Relaxed point defects in AuScS2 (R-3m)

Each is one defect in a periodic cell, named by the atoms that it adds and removes. Nearby atoms may have rearranged, and its site needn't be the most stable one. Unless it was free, the lattice is the bulk crystal's, which may come from another functional.

One interstitial H atom (Au23HS46Sc23, charge +1), relaxed in r2SCAN:
93
Lattice="9.4811 9.8531 0 11.3774 -2.1896 7.3044 11.3774 -4.3791 -7.3044" pbc="T T T"
S 15.166 -4.392 -5.026
S 13.271 -1.103 -5.025
S 17.067 -1.092 -5.019
S 15.173 2.185 -5.017
S 18.977 2.212 -5.006
S 20.838 5.435 -5.01
S 17.077 5.458 -5.006
Sc 17.062 -5.47 -3.652
Sc 7.578 -2.187 -3.656
Sc 11.377 -2.171 -3.655
Sc 15.166 -2.199 -3.659
Sc 9.484 1.089 -3.653
Sc 13.268 1.099 -3.652
Sc 18.96 -2.181 -3.645
Sc 17.045 1.086 -3.641
Sc 20.885 1.084 -3.64
Sc 15.163 4.382 -3.649
Sc 18.941 4.39 -3.568
Sc 22.776 4.356 -3.646
S 13.263 -3.291 -2.305
S 17.062 -3.277 -2.288
S 20.857 -3.282 -2.286
S 7.587 0.003 -2.285
S 11.379 0.002 -2.282
S 15.16 -0.006 -2.287
S 18.964 0.023 -2.292
S 22.764 -0.007 -2.282
S 9.483 3.286 -2.281
S 13.275 3.286 -2.279
S 17.049 3.278 -2.266
S 20.871 3.282 -2.283
S 24.658 3.28 -2.283
S 11.366 6.582 -2.299
S 15.169 6.575 -2.283
S 18.965 6.597 -2.28
Au 13.274 -3.278 -0.02
Au 17.065 -3.289 -0.004
Au 20.852 -3.276 -0.003
Au 24.648 -3.295 -0.004
Au 3.805 -0.01 -0.005
Au 7.584 -0.003 -0.002
Au 11.379 -0.023 0.005
Au 15.169 -0.002 -0.001
Au 18.966 0.02 -0.006
Au 22.756 -0.002 0.002
Au 26.537 0.008 0.005
Au 5.701 3.296 0.002
Au 9.486 3.274 0.002
Au 13.278 3.279 0.005
Au 17.071 3.28 0.019
Au 20.867 3.255 -0.002
Au 24.66 3.278 0.002
Au 28.406 3.304 0.013
Au 11.415 6.549 -0.013
Au 15.169 6.576 0
Au 18.955 6.591 0.002
Au 7.674 6.701 0.001
H 8.533 8.203 -0.002
Au 9.393 9.706 -0.004
S 13.292 -3.278 2.265
S 17.068 -3.291 2.281
S 20.86 -3.294 2.28
S 7.577 0.006 2.283
S 11.377 -0.024 2.292
S 15.181 -0.001 2.285
S 18.966 -0.012 2.28
S 22.755 -0.007 2.286
S 20.86 3.249 2.279
S 9.483 3.281 2.286
S 13.28 3.271 2.289
S 17.081 3.286 2.304
S 24.654 3.278 2.286
S 11.387 6.555 2.274
S 15.166 6.569 2.284
S 18.95 6.57 2.282
Sc 9.455 -1.084 3.641
Sc 13.295 -1.087 3.642
Sc 11.38 2.18 3.647
Sc 17.048 5.492 3.647
Sc 20.881 5.458 3.564
Sc 17.074 -1.101 3.652
Sc 15.177 2.192 3.654
Sc 18.967 2.16 3.65
Sc 22.765 2.183 3.659
Sc 13.281 5.464 3.652
Sc 24.659 5.472 3.651
S 11.362 -2.218 5.004
S 15.168 -2.185 5.017
S 13.275 1.09 5.018
S 17.072 1.1 5.024
S 15.177 4.385 5.025
S 18.986 4.408 5.007
S 17.06 7.674 5.031

One interstitial H atom (Au23HS46Sc23, charge -1), relaxed in r2SCAN:
93
Lattice="9.4811 9.8531 0 11.3774 -2.1896 7.3044 11.3774 -4.3791 -7.3044" pbc="T T T"
S 15.162 -4.352 -4.999
S 13.25 -1.08 -5.016
S 17.044 -1.08 -5.022
S 18.98 2.167 -5.026
S 17.068 5.473 -5.033
S 20.882 5.455 -5.022
S 15.166 2.181 -4.92
Sc 7.575 -2.18 -3.655
Sc 15.144 -2.167 -3.653
Sc 15.17 4.401 -3.654
Sc 18.979 4.373 -3.682
Sc 11.381 -2.213 -3.64
Sc 18.939 -2.17 -3.648
Sc 9.484 1.083 -3.635
Sc 13.259 1.093 -3.609
Sc 17.086 1.094 -3.626
Sc 20.91 1.092 -3.642
Sc 22.788 4.338 -3.65
Sc 17.046 -5.423 -3.548
S 13.273 -3.299 -2.28
S 20.768 -3.331 -2.251
S 17.036 -3.205 -2.255
S 7.566 0.011 -2.269
S 11.372 -0.02 -2.254
S 15.169 0.011 -2.262
S 18.986 0.024 -2.26
S 22.82 0.032 -2.298
S 24.649 3.21 -2.307
S 13.277 3.316 -2.298
S 17.077 3.313 -2.309
S 20.858 3.294 -2.283
S 11.356 6.582 -2.294
S 15.142 6.594 -2.317
S 18.948 6.564 -2.29
S 9.549 3.259 -2.246
Au 13.246 -3.27 0.006
Au 20.818 -3.303 0.026
Au 17.045 -3.231 0.026
Au 24.665 -3.241 -0.006
Au 3.79 0.009 0.015
Au 7.555 0.004 0.019
Au 11.347 -0.003 0.036
Au 15.165 -0.003 0.023
Au 18.971 0.017 0.029
Au 22.799 0.005 -0.008
Au 17.183 3.236 -0.04
Au 24.654 3.242 -0.02
Au 28.408 3.234 -0.02
Au 5.651 3.332 -0.01
Au 9.514 3.257 0.039
Au 13.15 3.256 -0.03
Au 20.856 3.265 0.007
Au 7.551 6.57 -0.015
Au 11.384 6.57 -0.005
Au 18.954 6.555 -0.001
Au 15.142 6.693 -0.044
Au 9.473 9.839 -0.003
Au 26.534 0.002 0.112
S 13.037 3.145 2.235
S 17.278 3.142 2.227
S 15.16 6.817 2.223
S 13.232 -3.263 2.291
S 17.053 -3.254 2.305
S 20.865 -3.299 2.306
S 7.556 0.024 2.309
S 11.317 -0.022 2.323
S 15.155 0.049 2.304
S 18.981 -0.018 2.321
S 22.757 -0.016 2.286
S 9.458 3.271 2.324
S 20.871 3.269 2.298
S 24.656 3.294 2.27
S 11.429 6.533 2.281
S 18.896 6.523 2.283
H 15.157 4.367 2.906
Sc 15.158 2.416 3.503
Sc 16.851 5.35 3.5
Sc 13.465 5.354 3.5
Sc 22.761 2.199 3.631
Sc 24.612 5.504 3.632
Sc 9.415 -1.147 3.654
Sc 13.258 -1.046 3.664
Sc 17.039 -1.037 3.681
Sc 20.801 5.47 3.658
Sc 11.314 2.154 3.775
Sc 19.005 2.168 3.762
S 11.356 -2.179 5.017
S 15.148 -2.173 5.03
S 13.32 1.146 5.01
S 17.006 1.161 5.006
S 18.885 4.415 4.999
S 17.024 7.581 4.997
S 15.155 4.379 5.168

One interstitial H atom (Au23HS46Sc23, atomic moments summing to 0.7 μB), relaxed in r2SCAN:
93
Lattice="9.4811 9.8531 0 11.3774 -2.1896 7.3044 11.3774 -4.3791 -7.3044" pbc="T T T"
S 15.173 -4.383 -5.026
S 13.279 -1.096 -5.023
S 17.07 -1.098 -5.019
S 15.172 2.188 -5.014
S 18.95 2.181 -4.986
S 17.077 5.462 -5.008
S 20.856 5.48 -4.994
Sc 7.581 -2.194 -3.654
Sc 11.384 -2.189 -3.652
Sc 15.169 -2.192 -3.656
Sc 9.483 1.089 -3.653
Sc 13.274 1.097 -3.651
Sc 20.854 1.095 -3.651
Sc 22.754 4.379 -3.662
Sc 18.961 -2.187 -3.65
Sc 17.064 1.092 -3.643
Sc 15.17 4.383 -3.649
Sc 18.968 4.377 -3.607
S 13.277 -3.285 -2.293
S 17.063 -3.282 -2.288
S 20.857 -3.282 -2.285
S 7.581 0.001 -2.287
S 11.377 0.002 -2.289
S 15.165 -0.002 -2.286
S 18.959 -0.001 -2.28
S 22.752 0 -2.287
S 9.482 3.285 -2.287
S 13.271 3.289 -2.283
S 17.055 3.284 -2.274
S 20.873 3.282 -2.28
S 24.646 3.287 -2.29
S 11.365 6.58 -2.296
S 15.162 6.575 -2.283
S 18.961 6.584 -2.283
Au 13.3 -3.277 -0.01
Au 17.065 -3.288 -0.002
Au 20.851 -3.279 0
Au 24.651 -3.284 -0.003
Au 3.802 -0.002 -0.006
Au 7.583 -0.001 0
Au 11.376 0.007 -0.004
Au 15.168 -0.001 0
Au 18.964 -0.007 0.003
Au 22.754 -0.001 0
Au 26.538 0.002 0.005
Au 5.689 3.283 0.001
Au 9.489 3.276 -0.001
Au 13.278 3.281 0.002
Au 17.039 3.278 0.009
Au 20.884 3.25 0.001
Au 24.656 3.281 -0.003
Au 28.437 3.288 0.009
Au 11.383 6.564 -0.008
Au 15.17 6.573 0.003
Au 18.937 6.6 -0.002
Au 7.657 6.68 0.004
H 8.538 8.202 -0.001
Au 9.41 9.729 -0.004
S 13.282 -3.285 2.273
S 17.069 -3.291 2.283
S 20.86 -3.293 2.285
S 7.587 -0.001 2.286
S 11.38 0 2.281
S 15.173 -0.002 2.285
S 18.967 -0.009 2.288
S 22.758 -0.003 2.286
S 9.482 3.282 2.284
S 13.278 3.278 2.287
S 17.066 3.283 2.292
S 20.863 3.268 2.281
S 24.658 3.28 2.283
S 11.382 6.558 2.28
S 15.177 6.562 2.289
S 18.948 6.572 2.28
Sc 13.274 -1.094 3.645
Sc 17.067 -1.097 3.65
Sc 11.378 2.187 3.649
Sc 18.96 2.182 3.648
Sc 20.851 5.475 3.608
Sc 24.649 5.472 3.65
Sc 9.485 -1.094 3.652
Sc 15.172 2.189 3.653
Sc 22.759 2.193 3.655
Sc 13.275 5.47 3.652
Sc 17.07 5.471 3.662
Sc 15.17 8.757 3.652
S 11.387 -2.183 4.987
S 15.168 -2.187 5.014
S 13.271 1.097 5.017
S 17.063 1.095 5.021
S 15.169 4.38 5.025
S 18.965 4.365 4.994
S 17.064 7.671 5.025
